Relaxed structures: P213 RhSi(100) on Fm-3m Au(100)

2 cells of RhSi(100) on 5 of Au(100), with [01-1] along [01-3]; the film is strained by −1.7% and −1.7% in the plane and +2.5% along its normal. The learned potential PET-MAD placed the film on the substrate, for up to three pairs of terminations. DFT then relaxed up to 6 Å on each side of the interface, with the rest of the substrate held and the rest of the film rigid, and the same atoms of each slab alone.

The interface (30 Au, 20 Rh and 20 Si atoms), relaxed in r2SCAN+rVV10:
70
Lattice="2.9074 5.8147 0 -5.8147 2.9074 0 0 0 35.84" pbc="T T F"
Au -1.451 1.448 6.607
Au -4.358 4.355 6.607
Au -1.451 4.355 6.607
Au 1.456 4.355 6.607
Au -1.451 7.262 6.607
Au -2.906 2.9 8.643
Au 0.001 2.9 8.643
Au -2.906 5.807 8.643
Au 0.001 5.807 8.643
Au -2.906 8.715 8.643
Au -1.447 1.457 10.711
Au -4.354 4.364 10.711
Au -1.447 4.364 10.711
Au 1.46 4.364 10.711
Au -1.447 7.271 10.711
Au -2.88 2.933 12.739
Au -0.017 0.015 12.768
Au 0.01 2.883 12.759
Au -2.895 5.839 12.779
Au -0.016 5.83 12.754
Au -1.454 4.273 14.832
Au -4.373 4.371 14.821
Au 1.372 4.401 14.757
Au -1.361 7.343 14.758
Au -1.429 1.465 14.941
Au -2.888 5.92 16.584
Au -5.73 2.901 16.846
Au -0.093 5.677 16.877
Au -2.9 2.851 17.019
Au 0.127 2.817 17.191
Rh -3.104 4.979 19.038
Rh 1.357 6.537 18.973
Si -2.992 7.435 18.95
Si -1.537 3.171 19.052
Si -0.868 5.713 19.653
Si 0.591 1.325 19.86
Rh -3.737 2.33 19.89
Rh 0.653 3.866 19.878
Rh -1.231 2.237 21.318
Si -2.808 4.151 21.346
Si 1.55 5.623 21.311
Rh -2.692 6.584 21.312
Si 0.931 2.987 22.206
Rh -0.64 4.845 22.244
Si -0.536 7.321 22.201
Rh -4.997 3.388 22.25
Si -1.526 3.047 23.724
Rh -3.092 4.976 23.695
Rh 1.268 6.43 23.69
Si -2.983 7.405 23.717
Si 0.562 1.315 24.592
Rh -3.701 2.343 24.605
Rh 0.66 3.797 24.605
Si -0.891 5.676 24.592
Rh -1.244 2.228 26.058
Si -2.804 4.15 26.096
Si 1.557 5.604 26.096
Rh -2.698 6.59 26.058
Rh -4.983 3.409 26.928
Rh -0.622 4.863 26.928
Si 0.921 2.971 26.982
Si -0.532 7.332 26.982
Rh -3.048 4.981 28.402
Rh 1.313 6.435 28.402
Si -1.523 3.031 28.553
Si -2.977 7.393 28.553
Si 0.56 1.387 29.247
Rh -3.75 2.343 29.232
Rh 0.611 3.797 29.232
Si -0.893 5.748 29.247

The strained slab of P213 RhSi(100) alone (20 Rh and 20 Si atoms), relaxed in r2SCAN+rVV10:
40
Lattice="2.9074 5.8147 0 -5.8147 2.9074 0 0 0 24" pbc="T T F"
Si -1.583 3.136 6.917
Rh -3.035 5.029 6.878
Rh 1.326 6.483 6.878
Si -3.037 7.497 6.917
Si 0.594 1.363 7.609
Si -0.86 5.724 7.609
Rh -3.743 2.369 7.736
Rh 0.618 3.823 7.736
Rh -1.253 2.264 9.193
Si -2.816 4.186 9.165
Si 1.545 5.64 9.165
Rh -2.707 6.625 9.193
Si 0.914 3.002 10.054
Rh -5.002 3.434 10.072
Rh -0.641 4.888 10.072
Si -0.539 7.363 10.054
Rh -3.095 4.993 11.544
Rh 1.267 6.447 11.544
Si -1.534 3.072 11.561
Si -2.987 7.433 11.561
Si 0.552 1.34 12.432
Rh -3.711 2.368 12.444
Rh 0.65 3.822 12.444
Si -0.902 5.701 12.432
Rh -1.255 2.253 13.898
Si -2.814 4.175 13.936
Si 1.546 5.629 13.936
Rh -2.708 6.614 13.898
Si 0.911 2.996 14.822
Rh -4.993 3.434 14.768
Rh -0.632 4.888 14.768
Si -0.543 7.357 14.822
Rh -3.058 5.006 16.242
Rh 1.303 6.46 16.242
Si -1.534 3.056 16.393
Si -2.987 7.417 16.393
Si 0.55 1.412 17.087
Rh -3.76 2.368 17.072
Rh 0.601 3.822 17.072
Si -0.904 5.773 17.087
